Relaxed surfaces of Fe4As4LiMg (P4mm)

Miller indices refer to the conventional cell with roughly a = 3.9 Å, c = 12.1 Å. A slab's termination, or an adsorbate's site, needn't be the most stable one. Unless it was free, the lattice is the bulk crystal's, which may come from another functional.

A (001) slab (8 As, 8 Fe, 2 Li and 2 Mg atoms), relaxed in RPBE with the first 10 atoms held:
20
Lattice="5.3611 0 0 0 5.5727 0 0 0 23.2463" pbc="T T F"
As 2.681 0 5.895
As 0 2.786 5.895
Fe 1.34 1.393 7.27
Fe 4.021 1.393 7.27
Fe 1.34 4.18 7.27
Fe 4.021 4.18 7.27
As 0 0 8.72
As 2.681 2.786 8.72
Li 2.681 0 9.267
Li 0 2.786 9.267
Mg 0 0 11.424
Mg 2.681 2.786 11.424
As 2.681 0 12.034
As 0 2.786 12.034
Fe 1.34 1.393 13.496
Fe 4.021 1.393 13.496
Fe 1.34 4.18 13.496
Fe 4.021 4.18 13.496
As 0 0 14.876
As 2.681 2.786 14.876
